Relaxed structures from a DFT study of CH2CHNH2 adsorbed on Al/Ni-terminated NiAl(110)

They can include metastable forms and reference structures, such as a clean host or a free molecule. Learned potentials proposed many of the starting structures, and made any amorphous part.

A slab (Al32C2H5NNi32), relaxed in rev-vdW-DF2 with the first 32 atoms held:
72
Lattice="9.9787 0 0 -3.3262 9.408 0 0 0 22.5" pbc="T T F"
Ni 0 0 6
Al 2.495 0 6
Ni 4.989 0 6
Al 7.484 0 6
Al -0.832 2.352 6
Ni 1.663 2.352 6
Al 4.158 2.352 6
Ni 6.652 2.352 6
Ni -1.663 4.704 6
Al 0.832 4.704 6
Ni 3.326 4.704 6
Al 5.821 4.704 6
Al -2.495 7.056 6
Ni 0 7.056 6
Al 2.495 7.056 6
Ni 4.989 7.056 6
Al 0.832 1.176 8.037
Ni 3.326 1.176 8.037
Al 5.821 1.176 8.037
Ni 8.316 1.176 8.037
Ni 0 3.528 8.037
Al 2.495 3.528 8.037
Ni 4.989 3.528 8.037
Al 7.484 3.528 8.037
Al -0.832 5.88 8.037
Ni 1.663 5.88 8.037
Al 4.158 5.88 8.037
Ni 6.653 5.88 8.037
Ni -1.663 8.232 8.037
Al 0.832 8.232 8.037
Ni 3.326 8.232 8.037
Al 5.821 8.232 8.037
Ni 0.006 0.021 10.015
Ni 1.669 2.345 10.026
Al 4.158 2.345 10.037
Al -0.826 2.365 10.043
Ni 6.668 2.362 10.009
Al 0.816 4.68 10.025
Ni 3.317 4.705 10.043
Ni 8.312 4.712 10.025
Ni 0 7.04 10.024
Al -2.5 7.069 10.039
Al -0.823 9.404 10.05
Al 5.819 4.705 10.053
Ni 4.95 7.043 10.119
Al 2.504 7.071 10.118
Ni 1.692 9.395 10.075
Al 4.155 9.394 10.104
Ni 1.596 5.787 11.925
Ni 6.669 5.902 11.946
Ni 3.33 1.172 11.969
Ni 8.349 1.252 11.966
Ni -0.008 3.527 11.986
Ni 4.982 3.508 11.958
Ni -1.66 8.237 11.984
Al 5.832 1.242 12.094
Al 0.805 8.221 12.105
Al 5.85 8.273 12.079
Al 0.84 1.18 12.172
Al 2.486 3.496 12.157
Al 7.474 3.558 12.17
Al 4.151 5.804 12.207
Al -0.847 5.88 12.173
Ni 3.304 8.283 12.254
C 3.923 7.76 14.147
N 4.166 6.313 14.218
C 2.58 8.221 14.207
H 1.8 7.494 14.458
H 5.108 6.101 14.569
H 4.718 8.371 14.579
H 2.407 9.215 14.625
H 3.475 5.826 14.8

A slab (Al32C2H5NNi32), relaxed in rev-vdW-DF2 with the first 32 atoms held:
72
Lattice="9.9787 0 0 -3.3262 9.408 0 0 0 22.5" pbc="T T F"
Ni 0 0 6
Al 2.495 0 6
Ni 4.989 0 6
Al 7.484 0 6
Al -0.832 2.352 6
Ni 1.663 2.352 6
Al 4.158 2.352 6
Ni 6.652 2.352 6
Ni -1.663 4.704 6
Al 0.832 4.704 6
Ni 3.326 4.704 6
Al 5.821 4.704 6
Al -2.495 7.056 6
Ni 0 7.056 6
Al 2.495 7.056 6
Ni 4.989 7.056 6
Al 0.832 1.176 8.037
Ni 3.326 1.176 8.037
Al 5.821 1.176 8.037
Ni 8.316 1.176 8.037
Ni 0 3.528 8.037
Al 2.495 3.528 8.037
Ni 4.989 3.528 8.037
Al 7.484 3.528 8.037
Al -0.832 5.88 8.037
Ni 1.663 5.88 8.037
Al 4.158 5.88 8.037
Ni 6.653 5.88 8.037
Ni -1.663 8.232 8.037
Al 0.832 8.232 8.037
Ni 3.326 8.232 8.037
Al 5.821 8.232 8.037
Ni 4.992 0 10.026
Al 4.16 2.357 10.049
Ni 6.651 2.352 10.025
Ni -1.665 4.707 10.024
Al 0.835 4.707 10.049
Ni 3.327 4.704 10.026
Ni 0 7.054 10.025
Ni 4.988 7.054 10.027
Ni 0.01 0.014 10.053
Ni 1.654 2.34 10.059
Al 9.143 2.352 10.057
Al 5.822 4.704 10.058
Al 2.494 7.057 10.058
Al 7.48 7.054 10.052
Al -0.83 9.405 10.057
Al 4.157 9.404 10.052
Ni 3.34 1.178 11.954
Ni 8.308 1.171 11.969
Ni -0.001 3.54 11.956
Ni 4.992 3.527 11.981
Ni 1.662 5.88 11.979
Ni 6.653 5.875 11.983
Ni -1.665 8.222 11.967
Ni 3.323 8.231 11.983
Al 5.816 8.224 12.136
Al 5.822 1.176 12.155
Al 2.502 3.534 12.155
Al 7.49 3.523 12.158
Al -0.831 5.881 12.155
Al 4.156 5.878 12.157
Al 0.826 8.234 12.157
Al 0.833 1.181 12.304
N 0.882 1.15 14.487
H 1.588 0.438 14.706
H -0.046 0.794 14.744
C 1.168 2.419 15.079
H 0.315 3.099 15.077
H 3.247 2.125 15.416
C 2.388 2.797 15.464
H 2.557 3.811 15.825

A slab (Al32C2H5NNi32), relaxed in rev-vdW-DF2 with the first 32 atoms held:
72
Lattice="9.9787 0 0 -3.3262 9.408 0 0 0 22.5" pbc="T T F"
Ni 0 0 6
Al 2.495 0 6
Ni 4.989 0 6
Al 7.484 0 6
Al -0.832 2.352 6
Ni 1.663 2.352 6
Al 4.158 2.352 6
Ni 6.652 2.352 6
Ni -1.663 4.704 6
Al 0.832 4.704 6
Ni 3.326 4.704 6
Al 5.821 4.704 6
Al -2.495 7.056 6
Ni 0 7.056 6
Al 2.495 7.056 6
Ni 4.989 7.056 6
Al 0.832 1.176 8.037
Ni 3.326 1.176 8.037
Al 5.821 1.176 8.037
Ni 8.316 1.176 8.037
Ni 0 3.528 8.037
Al 2.495 3.528 8.037
Ni 4.989 3.528 8.037
Al 7.484 3.528 8.037
Al -0.832 5.88 8.037
Ni 1.663 5.88 8.037
Al 4.158 5.88 8.037
Ni 6.653 5.88 8.037
Ni -1.663 8.232 8.037
Al 0.832 8.232 8.037
Ni 3.326 8.232 8.037
Al 5.821 8.232 8.037
Ni 4.996 0.021 10.016
Ni 6.659 2.345 10.026
Al 9.147 2.345 10.037
Ni 1.678 2.361 10.009
Al 4.163 2.364 10.044
Ni 3.323 4.712 10.025
Al 5.806 4.679 10.025
Ni 8.306 4.705 10.043
Ni 4.99 7.04 10.024
Al 2.49 7.069 10.038
Al 4.166 9.404 10.05
Al 0.83 4.705 10.053
Ni -0.039 7.042 10.119
Al -2.485 7.071 10.117
Ni -3.296 9.394 10.076
Al -0.834 9.394 10.104
Ni 6.586 5.785 11.924
Ni 1.681 5.902 11.945
Ni 8.319 1.172 11.969
Ni 3.359 1.251 11.967
Ni -0.007 3.507 11.958
Ni 4.982 3.526 11.986
Ni 3.329 8.237 11.984
Al 0.844 1.242 12.095
Al 5.794 8.222 12.106
Al 0.859 8.274 12.08
Al 5.829 1.18 12.172
Al 7.476 3.495 12.158
Al 2.485 3.559 12.169
Al -0.837 5.803 12.207
Al 4.142 5.88 12.173
Ni -1.688 8.28 12.254
C -1.076 7.761 14.146
N -0.803 6.319 14.215
C -2.431 8.188 14.199
H 6.786 7.438 14.441
H 0.152 6.127 14.543
H -0.3 8.389 14.589
H -2.632 9.173 14.624
H -1.468 5.819 14.818

A slab (Al32C2H5NNi32), relaxed in rev-vdW-DF2 with the first 32 atoms held:
72
Lattice="9.9787 0 0 -3.3262 9.408 0 0 0 22.5" pbc="T T F"
Ni 0 0 6
Al 2.495 0 6
Ni 4.989 0 6
Al 7.484 0 6
Al -0.832 2.352 6
Ni 1.663 2.352 6
Al 4.158 2.352 6
Ni 6.652 2.352 6
Ni -1.663 4.704 6
Al 0.832 4.704 6
Ni 3.326 4.704 6
Al 5.821 4.704 6
Al -2.495 7.056 6
Ni 0 7.056 6
Al 2.495 7.056 6
Ni 4.989 7.056 6
Al 0.832 1.176 8.037
Ni 3.326 1.176 8.037
Al 5.821 1.176 8.037
Ni 8.316 1.176 8.037
Ni 0 3.528 8.037
Al 2.495 3.528 8.037
Ni 4.989 3.528 8.037
Al 7.484 3.528 8.037
Al -0.832 5.88 8.037
Ni 1.663 5.88 8.037
Al 4.158 5.88 8.037
Ni 6.653 5.88 8.037
Ni -1.663 8.232 8.037
Al 0.832 8.232 8.037
Ni 3.326 8.232 8.037
Al 5.821 8.232 8.037
Ni -0.002 0.003 10.024
Al 2.498 0.004 10.049
Ni 4.99 0.001 10.026
Ni 1.663 2.35 10.025
Ni 6.651 2.35 10.027
Ni 3.328 4.705 10.026
Al 2.497 7.061 10.048
Ni 4.988 7.056 10.025
Al 7.485 -0.001 10.058
Al 9.143 2.35 10.052
Al 4.157 2.353 10.058
Ni -1.653 4.718 10.054
Al 0.833 4.701 10.057
Al 5.821 4.7 10.052
Ni -0.009 7.044 10.059
Al 7.48 7.056 10.058
Ni 3.325 1.177 11.979
Ni 8.316 1.171 11.983
Ni -0.002 3.519 11.967
Ni 4.986 3.527 11.983
Ni 1.677 5.883 11.955
Ni 6.645 5.875 11.969
Ni -1.664 8.244 11.956
Ni 3.329 8.231 11.981
Al 7.479 3.52 12.136
Al 0.832 1.177 12.155
Al 5.819 1.174 12.157
Al 2.489 3.53 12.158
Al 4.159 5.88 12.155
Al 0.839 8.238 12.154
Al 5.826 8.227 12.158
Al -0.83 5.886 12.304
N -0.783 5.849 14.486
H -0.078 5.135 14.703
H -1.712 5.493 14.741
C -0.497 7.115 15.084
H -1.349 7.797 15.082
H 1.58 6.816 15.428
C 0.722 7.489 15.476
H 0.891 8.5 15.842

A slab (Al32C2H5NNi32), relaxed in rev-vdW-DF2 with the first 32 atoms held:
72
Lattice="9.9787 0 0 -3.3262 9.408 0 0 0 22.5" pbc="T T F"
Ni 0 0 6
Al 2.495 0 6
Ni 4.989 0 6
Al 7.484 0 6
Al -0.832 2.352 6
Ni 1.663 2.352 6
Al 4.158 2.352 6
Ni 6.652 2.352 6
Ni -1.663 4.704 6
Al 0.832 4.704 6
Ni 3.326 4.704 6
Al 5.821 4.704 6
Al -2.495 7.056 6
Ni 0 7.056 6
Al 2.495 7.056 6
Ni 4.989 7.056 6
Al 0.832 1.176 8.037
Ni 3.326 1.176 8.037
Al 5.821 1.176 8.037
Ni 8.316 1.176 8.037
Ni 0 3.528 8.037
Al 2.495 3.528 8.037
Ni 4.989 3.528 8.037
Al 7.484 3.528 8.037
Al -0.832 5.88 8.037
Ni 1.663 5.88 8.037
Al 4.158 5.88 8.037
Ni 6.653 5.88 8.037
Ni -1.663 8.232 8.037
Al 0.832 8.232 8.037
Ni 3.326 8.232 8.037
Al 5.821 8.232 8.037
Al 2.487 0 10.04
Ni 4.984 0.002 10.018
Ni 6.65 2.346 10.009
Ni -1.651 4.694 10.042
Al 5.823 4.713 10.029
Ni 0 7.066 10.011
Al 2.501 7.073 10.027
Ni 4.998 7.057 10.015
Al 7.483 7.053 10.036
Al 4.139 9.393 10.021
Ni 9.967 0.013 10.054
Al -0.827 2.356 10.084
Al 4.154 2.359 10.051
Al 0.829 4.697 10.114
Ni 3.304 4.703 10.079
Ni 1.655 2.366 10.161
Ni 8.222 1.106 11.923
Ni 3.32 1.16 11.936
Ni 5.029 3.562 11.944
Ni 1.709 6.008 11.943
Ni 6.655 5.882 11.964
Ni -1.677 8.21 11.954
Ni 3.314 8.246 11.974
Al 7.444 3.516 12.133
Ni -0.138 3.571 12.104
Al -0.832 5.915 12.127
Al 4.187 5.913 12.138
Al 5.807 8.214 12.145
Al 0.826 1.121 12.217
Al 5.786 1.188 12.159
Al 0.812 8.262 12.17
Al 2.579 3.549 12.268
C 0.439 3.15 13.995
N 0.496 1.659 14.134
C 1.825 3.703 14.163
H -0.434 1.285 14.367
H 1.793 4.769 14.433
H -0.313 3.563 14.684
H 1.16 1.361 14.865
H 2.44 3.164 14.911
